Relaxed structures from a DFT study of an O vacancy near the interface of amorphous HfO2 on amorphous InGaZn4O7

They can include metastable forms and reference structures, such as a clean host or a free molecule. Learned potentials proposed many of the starting structures, and made any amorphous part.

A periodic cell (Ga11Hf40In11O156Zn44, charge +2), relaxed in HSE06:
262
Lattice="11 0 0 0 11 0 0 0 26.5684" pbc="T T T"
O 4.337 8.711 0.455
O 0.139 7.255 0.603
O 3.025 6.533 0.677
In 1.415 2.557 0.843
Zn 2.357 8.389 0.949
O 6.751 9.005 0.883
O 9.657 9.524 0.875
Zn 0.042 10.881 0.961
Zn 7.341 7.146 1.12
O 6.153 5.61 1.319
O 1.411 4.524 1.439
O 5.133 0.14 1.476
Zn 5.854 1.94 1.451
O 1.706 10.035 1.494
In 7.939 10.552 1.578
Zn 4.302 5.614 1.866
Zn 3.251 0.052 2.018
O 10.782 1.643 1.97
Zn 10.166 7.956 2.2
O 7.707 1.484 2.323
Zn 5.387 9.307 2.314
O 2.564 1.822 2.467
O 5.152 3.494 2.462
O 8.829 4.129 2.688
Zn 6.851 4.436 2.72
Ga 9.235 2.374 2.769
O 8.437 7.239 2.783
Zn 1.44 5.216 3.183
O 7.005 9.899 3.504
O 3.412 5.568 3.611
Zn 0.929 1.804 3.683
O 0.065 6.453 3.712
In 3.648 3.151 3.756
O 4.063 10.203 3.781
O 10.286 9.133 3.929
In 9.004 5.681 4.141
Zn 5.749 0.122 4.373
O 1.686 3.535 4.379
Zn 8.163 8.633 4.404
O 9.952 1.826 4.475
O 7.039 4.82 4.637
O 2.218 8.2 4.57
Zn 10.125 10.896 4.716
Ga 0.394 7.907 4.794
O 4.98 1.978 4.941
O 1.369 0.254 5.027
Ga 3.402 6.766 5.037
Ga 2.786 9.912 5.067
Zn 6.33 3.287 5.502
O 8.243 7.154 5.658
O 5.01 7.336 5.653
Zn 0.94 4.584 5.886
O 9.974 4.889 5.875
Zn 9.529 2.98 6.109
Zn 6.485 6.093 6.099
O 8.87 10.35 6.077
O 2.325 5.926 6.348
O 5.981 10.79 6.338
Ga 1.211 1.27 6.607
O 0.082 7.86 6.597
O 7.732 2.349 6.7
Zn 4.673 1.249 6.753
Zn 5.282 8.906 6.83
O 3.332 9.556 6.81
Ga 7.651 0.436 6.919
O 0.449 2.909 6.895
O 5.304 4.43 6.875
In 9.41 6.526 7.327
O 2.859 1.13 7.394
Zn 10.154 9.521 7.359
Zn 3.693 5.164 7.629
O 0.101 0.245 7.656
Zn 1.796 7.482 7.77
O 7.584 5.492 7.966
In 6.55 3.631 8.438
O 6.233 8.268 8.406
Ga 2.676 10.416 8.443
O 5.233 1.982 8.486
O 7.66 0.198 8.721
Zn 0.617 3.849 8.699
O 10.737 5.592 8.691
O 9.35 8.353 8.73
O 3.412 6.823 8.799
O 1.436 9.082 8.842
O 2.571 4.1 8.966
Zn 3.303 2.304 9.206
Ga 0.241 0.897 9.392
Zn 5.737 0.481 9.595
In 6.737 6.455 9.614
O 4.177 10.203 9.604
Zn 4.541 8.261 9.681
O 2.036 0.742 9.788
O 10.664 2.561 9.779
In 7.677 9.316 9.825
O 5.329 4.905 10.02
In 10.889 8.946 10.288
O 10.084 10.884 10.338
Zn 8.263 1.34 10.41
O 7.359 3.116 10.393
Ga 10.308 5.919 10.437
In 3.281 5.517 10.486
O 8.462 6.094 10.837
O 6.225 8.015 10.915
O 4.049 2.104 11.04
O 0.542 7.137 11.019
O 6.919 10.995 11.083
Zn 5.561 3.345 11.367
In 3.329 0.002 11.53
O 8.983 8.867 11.485
Zn 8.463 4.256 11.609
O 3.745 7.305 11.59
Zn 10.775 2.613 11.741
O 10.486 4.555 11.68
O 1.568 9.892 11.952
Zn 2.032 8.032 12.121
O 2.408 4.701 12.189
Zn 9.45 10.633 12.231
O 9.092 1.606 12.277
Zn 2.76 2.692 12.428
Zn 8.298 7.38 12.515
Ga 5.183 8.007 12.584
O 4.744 9.802 12.597
Zn 6.408 10.816 12.94
O 1.026 1.885 12.979
Zn 0.57 5.474 13.079
O 5.157 4.005 13.187
O 3.732 0.977 13.45
O 6.538 7.017 13.405
O 8.212 4.113 13.533
O 1.448 7.156 13.732
Zn 1.058 10.886 13.708
O 6.571 1.626 13.801
Zn 3.506 4.981 13.82
Ga 8.297 2.289 13.85
O 9.575 6.671 13.86
O 10.212 9.988 13.877
Zn 6.526 5.085 13.951
Zn 10.766 8.135 14.304
O 7.174 9.588 14.278
O 2.947 3.165 14.459
O 10.944 4.303 14.645
O 4.511 8.15 14.631
Zn 4.083 10.279 14.581
Hf 4.828 2.217 14.695
O 2.215 9.747 14.913
Hf 1.106 2.693 15.002
O 9.334 1.548 15.172
Hf 9.298 5.292 15.356
Hf 2.58 7.729 15.415
Hf 8.751 10.33 15.364
O 3.069 5.764 15.519
Hf 6.513 7.843 15.51
O 0.974 0.854 15.6
O 7.279 5.901 15.6
O 4.787 0.675 16.014
O 5.078 3.772 16.047
O 0.643 7.962 16.136
O 8.479 8.352 16.104
O 8.217 3.781 16.223
O 7.563 0.468 16.549
O 10.251 10.016 16.626
O 1.801 3.312 16.832
Hf 1.318 10.283 16.873
O 5.406 6.578 17.017
O 5.859 9.106 16.973
O 9.843 6.05 17.15
Hf 8.759 2.083 17.198
Hf 3.374 4.603 17.173
O 2.915 8.744 17.194
Hf 6.6 4.71 17.358
Hf 10.086 8.065 17.446
Hf 5.871 0.058 17.655
O 1.94 0.707 18.086
O 10.249 3.519 18.07
Hf 4.493 7.92 18.196
O 10.156 1.046 18.308
O 7.253 2.826 18.303
O 3.013 6.218 18.36
Hf 0.908 2.311 18.528
O 4.901 4.247 18.514
O 7.684 5.753 18.726
O 0.317 9.404 18.658
O 8.753 8.656 18.924
O 7.496 0.242 19.022
O 4.746 9.878 18.956
O 5.109 1.489 19.22
O 2.34 3.803 19.223
Hf 9.536 5.089 19.189
O 0.366 6.896 19.419
Hf 9.379 10.601 19.561
O 5.684 7.47 19.867
Hf 4.202 3.231 20.109
Hf 1.9 5.694 20.093
Hf 7.208 1.966 20.27
O 8.64 3.618 20.378
Hf 7.688 7.746 20.355
Hf 1.069 8.745 20.379
O 0.624 2.01 20.542
O 2.396 10.303 20.546
Hf 4.345 10.973 20.529
O 2.801 7.592 20.622
O 8.977 1.105 20.85
O 10.943 4.684 20.754
O 8.994 6.411 20.927
O 5.923 3.391 21.117
O 10.892 10.332 21.076
O 3.321 1.661 21.173
O 3.616 5.023 21.196
O 8.398 9.501 21.301
O 6.16 0.513 21.434
Hf 9.986 2.722 21.584
Hf 4.702 7.426 21.68
Hf 1.577 0.694 21.81
O 4.689 9.479 21.908
O 10.953 8 22.143
O 1.443 6.001 22.339
O 6.702 8.053 22.251
Hf 10.284 5.885 22.409
O 7.901 2.54 22.698
O 5.756 5.905 22.668
Hf 9.849 9.878 22.848
Hf 6.495 10.118 22.782
Hf 6.59 4.085 22.941
O 10.863 1.178 22.958
O 1.698 9.738 23.024
O 1.833 3.404 23.065
O 10.335 3.949 23.205
Hf 3.077 4.806 23.17
O 8.309 5.531 23.425
O 3.586 7.331 23.38
Hf 1.551 7.74 23.521
O 4.684 3.513 23.642
O 8.253 10.898 23.571
O 2.356 1.067 23.762
O 8.796 8.335 23.884
Hf 7.136 7.075 24.111
O 5.712 0.541 24.24
Hf 0.583 2.537 24.457
O 0.015 6.744 24.574
O 5.782 8.772 24.645
Hf 7.801 1.549 24.658
O 10.825 9.657 24.737
Hf 4.037 1.955 24.848
O 7.227 3.62 24.95
Zn 9.176 4.183 24.894
O 2.574 5.8 24.906
Hf 1.826 10.514 24.96
O 9.565 2.137 25.116
O 5.622 6.13 25.285
O 2.239 8.504 25.353
Hf 4.071 7.332 25.491
O 2.43 2.941 25.639
Hf 9.861 8.124 25.681
O 3.638 0.077 25.764
O 0.026 4.142 25.762
O 8.235 6.975 25.949
O 0.804 0.948 26.016
Hf 5.537 10.262 26.084
Zn 5.966 4.433 26.23
O 7.282 0.397 26.299
O 5.167 2.636 26.333
Hf 1.152 5.684 26.356

A periodic cell (Ga11Hf40In11O156Zn44), relaxed in HSE06:
262
Lattice="11 0 0 0 11 0 0 0 26.5684" pbc="T T T"
O 2.931 6.546 0.63
O 10.99 7.166 0.561
In 1.584 2.51 0.809
O 6.787 8.969 0.784
O 9.694 9.524 0.887
Zn 2.59 8.447 0.986
Zn 0.092 10.867 1.001
Zn 7.321 7.105 1.1
Zn 5.938 1.755 1.372
O 1.348 4.47 1.401
O 6.117 5.586 1.36
O 1.795 10.038 1.477
O 5.195 10.931 1.517
In 7.92 10.483 1.584
O 10.93 1.633 1.988
Zn 3.355 0.006 2.144
Zn 4.555 6.615 2.173
Zn 10.181 7.965 2.18
O 7.878 1.382 2.348
O 2.697 1.85 2.437
Zn 5.46 8.923 2.444
O 5.53 3.144 2.629
Ga 9.348 2.353 2.746
O 8.92 4.108 2.671
Zn 6.93 4.42 2.686
O 8.472 7.214 2.765
Zn 1.575 5.223 3.114
O 7.019 9.857 3.523
O 3.523 5.557 3.602
Zn 1.056 1.838 3.689
In 3.811 3.234 3.654
O 0.162 6.448 3.687
O 10.311 9.132 3.923
O 3.99 10.482 3.987
In 9.093 5.665 4.105
Zn 5.779 0.153 4.332
O 1.815 3.556 4.357
Zn 8.191 8.593 4.362
O 10.039 1.861 4.483
O 7.14 4.838 4.638
O 2.263 8.237 4.598
Zn 10.166 10.916 4.7
Ga 0.44 7.912 4.771
O 5.009 2.031 5.016
Ga 3.487 6.808 4.99
O 1.32 0.257 5.079
Ga 2.766 9.95 5.168
Zn 6.376 3.308 5.436
O 8.32 7.158 5.656
Zn 1.046 4.6 5.843
O 5.058 7.327 5.752
O 10.069 4.913 5.861
Zn 9.586 3.011 6.076
Zn 6.563 6.097 6.08
O 8.939 10.413 6.107
O 2.408 5.981 6.351
O 6.026 10.81 6.353
Ga 1.222 1.284 6.637
O 0.141 7.893 6.587
Zn 4.693 1.279 6.749
O 7.789 2.384 6.726
Zn 5.377 8.956 6.76
Ga 7.694 0.47 6.929
O 0.513 2.94 6.899
O 5.378 4.465 6.886
O 3.3 9.448 6.898
In 9.489 6.532 7.311
O 2.882 1.085 7.412
Zn 10.195 9.534 7.352
Zn 3.759 5.199 7.615
O 0.16 0.244 7.722
Zn 1.962 7.616 7.663
O 7.659 5.497 7.979
In 6.628 3.613 8.391
O 6.352 8.309 8.365
O 5.262 1.994 8.493
Ga 2.686 10.431 8.481
O 7.701 0.226 8.741
Zn 0.663 3.856 8.697
O 10.722 5.557 8.718
O 9.409 8.369 8.744
O 2.627 4.113 8.944
O 3.489 6.861 8.87
O 1.483 9.073 8.898
Zn 3.349 2.316 9.215
Ga 0.276 0.896 9.448
Zn 4.646 8.322 9.49
Zn 5.764 0.51 9.613
In 6.759 6.434 9.598
O 4.214 10.222 9.608
O 2.074 0.755 9.841
O 10.716 2.568 9.802
In 7.711 9.32 9.803
O 5.36 4.889 10.021
In 10.923 8.934 10.305
Zn 8.283 1.327 10.432
O 7.385 3.102 10.383
Ga 10.299 5.904 10.448
O 10.124 10.878 10.398
In 3.323 5.497 10.498
O 8.451 6.101 10.859
O 6.102 7.972 10.859
O 4.095 2.078 11.049
O 0.524 7.117 11.064
O 6.931 10.97 11.096
Zn 5.587 3.341 11.354
O 8.955 8.862 11.487
In 3.347 10.973 11.543
Zn 8.444 4.247 11.615
O 10.442 4.539 11.696
Zn 10.778 2.609 11.766
O 1.6 9.82 11.945
O 3.72 6.971 12.009
O 2.323 4.605 12.111
Zn 2.053 7.968 12.156
O 9.091 1.593 12.305
Zn 9.429 10.611 12.266
Zn 2.763 2.657 12.407
Zn 8.315 7.371 12.526
Ga 5.183 7.96 12.57
O 4.745 9.75 12.583
O 1.033 1.824 12.971
Zn 6.398 10.794 12.956
Zn 0.551 5.454 13.072
O 5.147 4.015 13.163
O 6.563 7.045 13.414
O 3.742 0.939 13.463
O 8.177 4.096 13.535
Zn 3.473 5.058 13.683
Zn 1.053 10.856 13.701
O 6.55 1.624 13.797
O 1.407 7.121 13.765
Ga 8.28 2.269 13.875
O 9.57 6.648 13.852
O 10.209 9.964 13.909
Zn 6.49 5.1 13.952
O 7.194 9.613 14.312
O 2.952 3.18 14.409
Zn 10.748 8.106 14.35
O 10.926 4.249 14.618
Zn 4.087 10.266 14.609
Hf 4.815 2.24 14.693
O 4.536 8.207 14.708
O 2.197 9.729 14.89
Hf 1.125 2.673 14.986
O 9.317 1.534 15.201
Hf 9.264 5.242 15.308
Hf 2.595 7.72 15.401
Hf 8.776 10.31 15.432
O 3.093 5.758 15.465
Hf 6.536 7.865 15.529
O 0.972 0.844 15.611
O 7.257 5.9 15.591
O 4.778 0.699 16.028
O 5.081 3.78 16.05
O 8.494 8.338 16.125
O 8.164 3.757 16.206
O 0.663 7.934 16.151
O 7.558 0.459 16.586
O 10.275 9.972 16.702
O 1.818 3.304 16.802
Hf 1.329 10.252 16.877
O 5.398 6.594 17.012
O 5.892 9.118 17.024
O 9.787 6.005 17.066
Hf 8.728 2.094 17.232
Hf 3.358 4.641 17.154
O 2.938 8.771 17.157
Hf 6.592 4.739 17.36
Hf 10.158 7.976 17.511
Hf 5.846 0.085 17.68
O 10.234 3.506 18.047
O 1.924 0.685 18.098
Hf 4.491 7.949 18.178
O 10.131 1.029 18.317
O 7.244 2.891 18.333
O 2.97 6.254 18.349
Hf 0.89 2.297 18.503
O 4.883 4.305 18.495
O 7.688 5.854 18.728
O 0.483 9.261 18.66
O 8.797 8.674 18.939
O 7.457 0.305 19.049
O 4.711 9.911 18.98
O 5.094 1.522 19.215
O 2.303 3.83 19.175
Hf 9.568 5.118 19.163
O 0.17 6.671 19.187
Hf 9.303 10.633 19.6
O 5.607 7.431 19.843
Hf 4.177 3.272 20.083
Hf 1.794 5.687 20.072
Hf 7.186 2.033 20.332
Hf 7.653 7.675 20.267
O 8.637 3.651 20.387
O 0.594 2.033 20.502
Hf 1.12 8.898 20.471
Hf 4.373 0.027 20.574
O 2.689 7.562 20.684
O 2.411 10.399 20.657
O 10.915 4.675 20.762
O 8.95 1.156 20.873
O 8.955 6.4 20.932
O 10.842 10.396 21.049
O 5.878 3.467 21.108
O 3.333 1.734 21.156
O 3.477 4.935 21.23
O 8.329 9.54 21.294
O 6.15 0.566 21.463
Hf 9.989 2.774 21.571
Hf 4.682 7.413 21.693
Hf 1.577 0.848 21.874
O 4.749 9.463 21.867
O 10.951 7.962 22.039
O 6.725 7.967 22.139
O 1.365 5.901 22.347
Hf 10.176 5.911 22.467
O 7.799 2.576 22.689
O 5.687 5.916 22.666
Hf 6.648 10.022 22.668
O 1.604 3.094 22.868
Hf 9.92 9.905 22.884
O 10.816 1.142 22.998
Hf 6.476 4.101 22.994
O 1.484 9.712 22.999
Hf 2.812 4.543 23.131
O 10.24 3.961 23.22
O 8.236 5.51 23.434
O 3.561 7.42 23.388
Hf 1.518 7.685 23.466
O 4.55 3.486 23.61
O 8.283 10.915 23.569
O 2.51 0.903 23.72
O 8.852 8.297 23.793
Hf 7.119 7.116 24.113
O 5.698 0.653 24.275
Hf 0.397 2.523 24.531
O 10.943 6.753 24.49
O 6.123 8.952 24.456
Hf 7.705 1.536 24.64
O 2.43 5.698 24.8
O 10.737 9.745 24.8
Hf 4.06 1.877 24.86
Zn 9.041 4.214 24.922
O 7.094 3.598 24.987
Hf 1.817 10.466 24.963
O 9.468 2.154 25.165
O 5.624 6.141 25.264
O 2.077 8.441 25.307
Hf 3.92 7.118 25.428
O 2.32 2.972 25.463
O 10.902 4.19 25.726
Hf 9.842 8.134 25.664
O 3.617 0.066 25.82
O 8.219 6.979 25.908
O 0.808 0.943 26
Hf 5.552 10.206 26.046
Zn 5.843 4.425 26.349
O 7.233 0.487 26.352
O 4.991 2.656 26.429
Hf 1.079 5.667 26.374
O 4.356 8.646 26.561

A periodic cell (Ga11Hf40In11O156Zn44, charge +1, net moment 1 μB), relaxed in HSE06:
262
Lattice="11 0 0 0 11 0 0 0 26.5684" pbc="T T T"
O 4.35 8.669 0.251
O 0.077 7.212 0.566
O 2.974 6.578 0.658
In 1.506 2.524 0.842
O 6.79 8.962 0.819
Zn 2.414 8.449 0.91
O 9.695 9.514 0.855
Zn 0.074 10.88 0.989
Zn 7.358 7.1 1.109
Zn 5.948 1.789 1.398
O 1.372 4.499 1.424
O 6.123 5.598 1.356
O 1.747 10.049 1.528
O 5.17 10.986 1.499
In 7.951 10.491 1.573
O 10.882 1.639 1.992
Zn 4.438 6.337 2.008
Zn 3.318 0.018 2.123
Zn 10.199 7.953 2.185
O 7.841 1.403 2.323
Zn 5.456 9.074 2.365
O 2.652 1.838 2.461
O 5.451 3.213 2.589
O 8.893 4.117 2.679
Zn 6.907 4.425 2.711
Ga 9.314 2.362 2.761
O 8.478 7.221 2.766
Zn 1.536 5.232 3.147
O 7.027 9.871 3.508
O 3.5 5.603 3.596
Zn 1.022 1.841 3.704
In 3.774 3.207 3.673
O 0.135 6.462 3.691
O 10.309 9.139 3.919
O 4.041 10.344 3.907
In 9.072 5.673 4.123
Zn 5.78 0.145 4.346
O 1.801 3.57 4.367
Zn 8.197 8.612 4.377
O 10.024 1.856 4.485
O 7.117 4.833 4.647
O 2.256 8.227 4.592
Zn 10.168 10.913 4.711
Ga 0.431 7.919 4.779
O 5.001 2.002 4.995
Ga 3.467 6.805 5.026
O 1.355 0.263 5.066
Ga 2.788 9.94 5.137
Zn 6.36 3.299 5.459
O 8.308 7.16 5.654
O 5.063 7.34 5.709
Zn 1.026 4.6 5.869
O 10.054 4.911 5.867
Zn 9.576 3.009 6.093
Zn 6.55 6.096 6.094
O 8.931 10.393 6.099
O 6.03 10.808 6.343
O 2.397 5.969 6.367
Ga 1.229 1.283 6.635
O 0.131 7.882 6.589
O 7.779 2.378 6.717
Zn 4.696 1.268 6.755
Zn 5.372 8.953 6.764
Ga 7.696 0.464 6.927
O 0.503 2.935 6.897
O 5.359 4.455 6.88
O 3.332 9.488 6.869
In 9.47 6.537 7.322
O 2.883 1.102 7.415
Zn 10.197 9.531 7.364
Zn 3.748 5.178 7.639
O 0.147 0.25 7.701
Zn 1.907 7.563 7.708
O 7.638 5.498 7.974
In 6.61 3.617 8.404
O 6.344 8.3 8.362
O 5.262 1.989 8.49
Ga 2.688 10.425 8.465
O 7.7 0.221 8.735
Zn 0.651 3.852 8.704
O 10.728 5.566 8.716
O 9.406 8.359 8.742
O 3.468 6.854 8.878
O 1.47 9.076 8.871
O 2.614 4.105 8.95
Zn 3.34 2.308 9.217
Ga 0.267 0.891 9.435
Zn 4.64 8.315 9.487
Zn 5.756 0.503 9.614
In 6.755 6.428 9.611
O 4.207 10.215 9.599
O 2.063 0.742 9.83
O 10.704 2.562 9.796
In 7.712 9.314 9.799
O 5.346 4.883 10.007
In 10.935 8.933 10.319
Zn 8.272 1.335 10.421
O 7.379 3.11 10.387
O 10.117 10.865 10.376
In 3.308 5.49 10.508
Ga 10.301 5.905 10.452
O 8.452 6.101 10.861
O 6.085 7.964 10.859
O 4.091 2.069 11.044
O 0.538 7.112 11.059
O 6.929 10.963 11.088
Zn 5.581 3.337 11.357
O 8.95 8.85 11.483
In 3.335 10.966 11.535
Zn 8.442 4.252 11.627
O 10.442 4.542 11.701
Zn 10.78 2.612 11.759
O 1.591 9.807 11.939
O 3.715 6.941 12.041
O 2.311 4.594 12.115
Zn 2.056 7.96 12.178
Zn 9.415 10.615 12.239
O 9.088 1.599 12.284
Zn 2.765 2.654 12.412
Zn 8.312 7.37 12.543
Ga 5.177 7.949 12.573
O 4.725 9.736 12.577
Zn 6.376 10.788 12.94
O 1.029 1.833 12.974
Zn 0.539 5.456 13.088
O 5.15 4.013 13.16
O 6.552 7.032 13.421
O 3.734 0.935 13.455
O 8.185 4.103 13.549
Zn 3.483 5.076 13.665
Zn 1.045 10.863 13.699
O 6.55 1.617 13.779
O 1.394 7.126 13.785
Ga 8.277 2.276 13.853
O 9.566 6.655 13.88
O 10.2 9.975 13.878
Zn 6.497 5.087 13.971
Zn 10.748 8.127 14.345
O 7.168 9.599 14.291
O 2.96 3.185 14.418
O 10.924 4.268 14.647
Zn 4.077 10.261 14.61
Hf 4.817 2.23 14.683
O 4.517 8.206 14.722
O 2.187 9.731 14.901
Hf 1.131 2.689 14.983
O 9.302 1.534 15.181
Hf 9.283 5.271 15.364
Hf 2.578 7.722 15.43
Hf 8.743 10.335 15.377
O 3.099 5.761 15.452
Hf 6.508 7.854 15.529
O 0.972 0.86 15.6
O 7.269 5.903 15.611
O 4.776 0.692 16.021
O 5.098 3.773 16.035
O 8.477 8.354 16.113
O 8.195 3.774 16.233
O 0.645 7.957 16.17
O 7.544 0.467 16.561
O 10.249 10.01 16.626
O 1.815 3.318 16.811
Hf 1.309 10.284 16.872
O 5.388 6.578 17.022
O 5.875 9.107 17.014
Hf 3.379 4.622 17.121
O 9.825 6.043 17.146
Hf 8.732 2.081 17.217
O 2.906 8.77 17.198
Hf 6.59 4.719 17.37
Hf 10.09 8.056 17.468
Hf 5.852 0.071 17.667
O 1.929 0.713 18.082
O 10.24 3.522 18.064
Hf 4.478 7.932 18.195
O 10.14 1.047 18.307
O 7.239 2.852 18.325
O 2.977 6.223 18.313
Hf 0.899 2.318 18.515
O 4.878 4.259 18.495
O 7.674 5.792 18.738
O 0.316 9.412 18.657
O 8.747 8.673 18.931
O 7.483 0.276 19.026
O 4.73 9.887 18.967
O 5.094 1.495 19.221
O 2.314 3.806 19.214
Hf 9.534 5.098 19.189
O 0.321 6.891 19.37
Hf 9.356 10.615 19.568
O 5.648 7.445 19.852
Hf 4.179 3.237 20.09
Hf 1.867 5.697 20.066
Hf 7.189 1.98 20.307
Hf 7.662 7.718 20.324
O 8.635 3.627 20.38
Hf 1.058 8.764 20.377
O 0.609 2.012 20.524
Hf 4.34 10.979 20.546
O 2.774 7.585 20.594
O 2.384 10.313 20.551
O 10.934 4.689 20.741
O 8.963 1.115 20.863
O 8.981 6.41 20.923
O 5.891 3.417 21.11
O 10.868 10.343 21.064
O 3.308 1.672 21.162
O 3.571 5.014 21.187
O 8.349 9.515 21.305
O 6.144 0.516 21.443
Hf 9.986 2.732 21.574
Hf 4.682 7.407 21.675
Hf 1.565 0.715 21.811
O 4.696 9.46 21.893
O 10.93 8.005 22.105
O 6.698 8.002 22.196
O 1.409 5.993 22.325
Hf 10.245 5.888 22.423
O 7.842 2.541 22.687
O 5.701 5.9 22.685
Hf 9.841 9.887 22.843
Hf 6.535 10.064 22.751
O 10.843 1.171 22.955
O 1.746 3.346 23.002
Hf 6.538 4.084 22.963
O 1.66 9.741 22.995
Hf 2.99 4.745 23.145
O 10.286 3.952 23.195
O 8.264 5.512 23.41
O 3.541 7.343 23.361
Hf 1.508 7.747 23.495
O 4.623 3.496 23.628
O 8.247 10.899 23.58
O 2.371 1.045 23.742
O 8.781 8.325 23.853
Hf 7.117 7.074 24.113
O 5.705 0.564 24.24
Hf 0.53 2.53 24.474
O 10.973 6.741 24.521
O 5.886 8.817 24.542
Hf 7.753 1.544 24.656
O 10.802 9.654 24.712
Hf 4.045 1.918 24.848
Zn 9.119 4.185 24.894
O 2.53 5.751 24.886
Hf 1.816 10.509 24.939
O 7.16 3.61 24.968
O 9.526 2.142 25.108
O 5.614 6.129 25.297
O 2.172 8.491 25.324
Hf 4.003 7.255 25.435
O 2.396 2.938 25.59
O 10.98 4.157 25.726
Hf 9.844 8.116 25.662
O 3.626 0.053 25.757
O 8.236 6.938 25.922
O 0.793 0.935 26.003
Hf 5.537 10.22 26.065
O 7.25 0.433 26.328
Zn 5.883 4.415 26.301
O 5.103 2.611 26.372
Hf 1.121 5.661 26.366
